Relaxed structures: PbO on SnSe

In the stack, the two sheets are strained by up to about 3% to share a cell.

The stack (O22Pb22Se18Sn18), relaxed in r2SCAN+rVV10:
80
Lattice="12.492 0 0 3.9568 13.5853 0 0 0 22.8081" pbc="T T F"
Sn 2.056 2.068 7.017
Sn 6.234 2.071 6.978
Sn 10.39 2.068 6.999
Sn 1.991 6.61 7.043
Sn 6.169 6.6 7.022
Sn 10.33 6.613 7.019
Sn 6.096 11.125 7.012
Sn 10.259 11.128 6.986
Sn 14.42 11.131 7.017
Se 4.003 9.247 7.148
Se 12.472 0.192 7.227
Se 4.078 4.733 7.223
Se 12.408 4.723 7.188
Se 8.165 9.248 7.242
Se 12.337 9.242 7.168
Se 4.14 0.206 7.271
Se 8.304 0.185 7.261
Se 8.252 4.723 7.256
Se 6.198 2.457 9.644
Se 10.353 2.434 9.673
Se 2.012 2.459 9.701
Se 6.133 6.961 9.711
Se 10.301 6.984 9.707
Se 14.444 6.976 9.747
Se 6.051 11.507 9.702
Se 10.214 11.503 9.664
Se 14.391 11.502 9.715
Sn 4.055 8.868 9.839
Sn 4.107 4.332 9.895
Sn 8.275 4.338 9.931
Sn 12.423 4.352 9.875
Sn 8.216 8.86 9.925
Sn 12.372 8.9 9.87
Sn 3.984 13.403 9.913
Sn 8.144 13.384 9.94
Sn 12.307 13.396 9.941
Pb 2.193 0.782 13.363
Pb 5.957 2.016 13.373
Pb 9.725 3.262 13.376
Pb 13.516 4.491 13.389
Pb 4.774 5.741 13.378
Pb 8.529 6.961 13.366
Pb 12.3 8.177 13.4
Pb 3.562 9.442 13.403
Pb 7.345 10.672 13.365
Pb 11.115 11.903 13.378
Pb 14.863 13.143 13.378
O 0.306 0.168 14.565
O 6.557 0.169 14.62
O 4.072 1.403 14.571
O 10.32 1.409 14.613
O 1.602 2.634 14.612
O 7.844 2.642 14.573
O 5.364 3.878 14.609
O 11.613 3.874 14.567
O 2.893 5.113 14.586
O 9.128 5.115 14.611
O 12.9 6.334 14.631
O 6.654 6.35 14.575
O 4.171 7.588 14.628
O 10.414 7.575 14.576
O 7.939 8.818 14.607
O 14.176 8.809 14.594
O 11.704 10.043 14.612
O 5.459 10.055 14.571
O 9.231 11.288 14.568
O 15.465 11.292 14.626
O 6.747 12.52 14.611
O 12.991 12.521 14.585
Pb 8.436 0.794 15.812
Pb 12.208 2.02 15.803
Pb 3.489 3.252 15.809
Pb 7.244 4.491 15.807
Pb 11.006 5.719 15.811
Pb 2.295 6.958 15.825
Pb 6.063 8.204 15.81
Pb 9.816 9.435 15.805
Pb 13.579 10.671 15.819
Pb 4.868 11.91 15.808
Pb 8.628 13.137 15.807
